Relaxed surfaces of WTiO5 (P4/n)

Miller indices refer to the conventional cell with roughly a = 6.6 Å, c = 4.1 Å. A slab's termination, or an adsorbate's site, needn't be the most stable one. Unless it was free, the lattice is the bulk crystal's, which may come from another functional.

A (001) slab with H2O added as an adsorbate (2 H, 21 O, 4 Ti and 4 W atoms), relaxed in r2SCAN with the first 8 atoms held:
31
Lattice="6.8037 0 0 0 6.8037 0 0 0 24.7917" pbc="T T F"
O 5.1 5.104 5.948
Ti 5.1 5.104 7.544
O 5.249 0.291 7.956
O 4.951 3.113 7.957
O 0.287 4.954 7.957
O 3.11 5.252 7.957
W 5.1 1.702 8.993
W 1.698 5.103 8.994
O 3.616 1.543 9.982
O 6.597 1.845 9.963
O 1.858 3.607 9.961
O 1.563 6.59 9.982
O 5.072 5.134 10.179
Ti 1.699 1.704 10.503
Ti 5.127 5.074 11.825
O 0.285 4.915 12.15
O 1.675 1.728 12.154
O 4.944 3.114 12.162
O 5.3 0.202 12.333
O 3.197 5.248 12.339
W 5.086 1.711 13.249
W 1.674 5.119 13.252
O 1.467 6.56 14.248
O 3.651 1.573 14.264
O 6.463 1.966 14.331
O 1.779 3.73 14.334
O 5.429 4.803 14.515
Ti 1.666 1.727 14.666
H 5.906 4.078 14.944
H 5.085 5.337 15.24
O 1.682 1.693 16.27

A (001) slab with H2O added as an adsorbate (2 H, 21 O, 4 Ti and 4 W atoms), relaxed in r2SCAN with the first 8 atoms held:
31
Lattice="6.8037 0 0 0 6.8037 0 0 0 24.7917" pbc="T T F"
O 5.1 5.104 5.948
Ti 5.1 5.104 7.544
O 5.249 0.291 7.956
O 4.951 3.113 7.957
O 0.287 4.954 7.957
O 3.11 5.252 7.957
W 5.1 1.702 8.993
W 1.698 5.103 8.994
O 3.601 1.534 9.954
O 6.59 1.835 9.978
O 1.843 3.607 9.963
O 1.54 6.582 9.991
O 5.117 5.147 10.178
Ti 1.7 1.7 10.502
Ti 5.064 5.066 11.823
O 4.9 3.095 12.106
O 1.721 1.732 12.153
O 3.114 5.258 12.193
O 0.188 4.877 12.327
O 5.247 0.194 12.365
W 5.101 1.734 13.247
W 1.689 5.116 13.252
O 6.545 1.958 14.238
O 3.702 1.62 14.318
O 1.528 6.556 14.251
O 1.942 3.754 14.352
O 4.829 4.611 14.526
Ti 1.706 1.737 14.661
H 4.043 4.244 14.952
H 5.442 4.793 15.246
O 1.673 1.711 16.265

A (001) slab with NH3 added as an adsorbate (3 H, 1 N, 20 O, 4 Ti and 4 W atoms), relaxed in r2SCAN with the first 8 atoms held:
32
Lattice="6.8037 0 0 0 6.8037 0 0 0 24.7917" pbc="T T F"
O 5.1 5.104 5.948
Ti 5.1 5.104 7.544
O 5.249 0.291 7.956
O 4.951 3.113 7.957
O 0.287 4.954 7.957
O 3.11 5.252 7.957
W 5.1 1.702 8.993
W 1.698 5.103 8.994
O 3.609 1.544 9.972
O 6.595 1.86 9.966
O 1.857 3.611 9.969
O 1.548 6.596 9.971
O 5.086 5.105 10.189
Ti 1.697 1.702 10.498
Ti 5.109 5.104 11.842
O 5.336 0.254 12.214
O 1.688 1.703 12.15
O 4.858 3.154 12.22
O 0.264 4.87 12.176
O 3.165 5.349 12.252
W 5.078 1.699 13.217
W 1.689 5.11 13.213
O 3.665 1.454 14.248
O 6.475 1.942 14.276
O 1.9 3.703 14.262
O 1.42 6.512 14.254
Ti 1.676 1.703 14.618
N 5.256 5.081 14.55
H 5.747 4.256 14.893
H 5.777 5.862 14.94
H 4.372 5.08 15.053
O 1.679 1.699 16.222

A (001) slab (20 O, 4 Ti and 4 W atoms), relaxed in r2SCAN with the first 8 atoms held:
28
Lattice="6.8037 0 0 0 6.8037 0 0 0 24.7917" pbc="T T F"
O 5.1 5.104 5.948
Ti 5.1 5.104 7.544
O 5.249 0.291 7.956
O 4.951 3.113 7.957
O 0.287 4.954 7.957
O 3.11 5.252 7.957
W 5.1 1.702 8.993
W 1.698 5.103 8.994
O 3.615 1.555 9.981
O 6.585 1.847 9.981
O 1.844 3.618 9.981
O 1.552 6.589 9.981
O 5.1 5.104 10.131
Ti 1.698 1.701 10.511
Ti 5.1 5.103 11.777
O 1.698 1.701 12.157
O 5.248 0.216 12.307
O 4.957 3.186 12.306
O 0.213 4.958 12.306
O 3.184 5.249 12.307
W 5.102 1.702 13.295
W 1.698 5.104 13.295
O 3.69 1.552 14.329
O 6.513 1.851 14.332
O 1.848 3.692 14.331
O 1.549 6.515 14.331
Ti 1.7 1.702 14.744
O 1.702 1.702 16.34
